Relaxed structures: Fm-3m Ir(110) on I4/m Ga2Te5(101)

4 cells of Ir(110) on 1 of Ga2Te5(101), with [1-11] along [1-1-1]; the film is strained by +4.6% and −2.7% in the plane and −0.6% along its normal. The learned potential PET-MAD placed the film on the substrate, for up to three pairs of terminations. DFT then relaxed up to 6 Å on each side of the interface, with the rest of the substrate held and the rest of the film rigid, and the same atoms of each slab alone.

The interface (Ga10Ir36Te25), relaxed in r2SCAN+rVV10:
71
Lattice="6.6256 0 0 1.7763 6.383 0 0 0 50.4" pbc="T T F"
Te 3.451 4.487 6.95
Te 6.546 1.798 7.946
Ga 2.31 2.756 8.388
Te 5.634 4.567 8.748
Te 3.327 0.951 9.978
Ga 0.714 0.62 10.206
Te 1.685 4.558 10.617
Te 6.384 1.681 12.448
Ga 7.345 5.58 12.864
Te 4.734 5.309 13.202
Te 2.256 1.714 14.167
Te 1.555 4.502 15.133
Ga 5.569 4.231 15.47
Te 4.754 1.747 15.887
Te 4.607 5.365 17.66
Ga 3.793 2.881 18.077
Te 1.181 2.61 18.414
Te 7.105 5.398 19.38
Te 4.628 1.803 20.345
Ga 2.016 1.532 20.683
Te 2.978 5.431 21.099
Te 1.055 2.666 22.873
Ga 0.24 0.182 23.289
Te 6.031 6.294 23.627
Te 3.553 2.699 24.592
Te 2.851 5.487 25.558
Ga 6.865 5.216 25.896
Te 6.051 2.732 26.312
Te 4.169 0.028 28.017
Ga 4.948 4.057 28.308
Te 2.503 3.579 28.955
Te 1.293 0.517 30.622
Te 6.095 2.935 30.665
Te 4.638 0.008 31.542
Ga 2.748 3.609 31.593
Ir 2.521 0.966 32.848
Ir 4.675 2.513 32.788
Ir 2.193 5.784 32.793
Ir 6.75 4.127 32.857
Ir 4.81 0.162 34.236
Ir 6.91 1.753 34.189
Ir 2.369 3.339 34.165
Ir 4.471 4.941 34.165
Ir 2.538 0.953 35.494
Ir 4.636 2.56 35.473
Ir 6.742 4.14 35.492
Ir 2.225 5.734 35.482
Ir 4.801 0.153 36.879
Ir 6.903 1.753 36.864
Ir 2.379 3.348 36.865
Ir 4.476 4.941 36.859
Ir 2.539 0.954 38.202
Ir 4.64 2.55 38.202
Ir 6.74 4.145 38.202
Ir 2.215 5.741 38.202
Ir 4.802 0.155 39.517
Ir 6.903 1.751 39.517
Ir 2.378 3.347 39.517
Ir 4.478 4.942 39.517
Ir 2.541 0.952 40.879
Ir 4.641 2.547 40.879
Ir 6.742 4.143 40.879
Ir 2.217 5.739 40.879
Ir 4.808 0.154 42.286
Ir 6.909 1.75 42.286
Ir 2.384 3.346 42.286
Ir 4.484 4.941 42.286
Ir 2.546 0.95 43.441
Ir 4.646 2.545 43.441
Ir 6.746 4.141 43.441
Ir 2.221 5.737 43.441

The strained slab of Fm-3m Ir(110) alone (Ir36), relaxed in r2SCAN+rVV10:
36
Lattice="6.6256 0 0 1.7763 6.383 0 0 0 24" pbc="T T F"
Ir 2.53 0.956 6.77
Ir 4.631 2.552 6.77
Ir 6.731 4.147 6.77
Ir 2.206 5.743 6.77
Ir 4.792 0.158 7.923
Ir 6.893 1.753 7.923
Ir 2.368 3.349 7.923
Ir 4.468 4.945 7.923
Ir 2.529 0.956 9.336
Ir 4.63 2.552 9.336
Ir 6.73 4.148 9.336
Ir 2.205 5.744 9.336
Ir 4.792 0.158 10.672
Ir 6.892 1.754 10.672
Ir 2.367 3.35 10.672
Ir 4.468 4.946 10.672
Ir 2.529 0.957 12.006
Ir 4.629 2.553 12.006
Ir 6.73 4.148 12.006
Ir 2.205 5.744 12.006
Ir 4.792 0.158 13.322
Ir 6.892 1.754 13.322
Ir 2.367 3.35 13.322
Ir 4.468 4.945 13.322
Ir 2.531 0.955 14.683
Ir 4.631 2.55 14.683
Ir 6.731 4.146 14.683
Ir 2.206 5.742 14.683
Ir 4.798 0.157 16.09
Ir 6.898 1.753 16.09
Ir 2.373 3.349 16.09
Ir 4.473 4.944 16.09
Ir 2.535 0.953 17.245
Ir 4.636 2.548 17.245
Ir 6.736 4.144 17.245
Ir 2.211 5.74 17.245
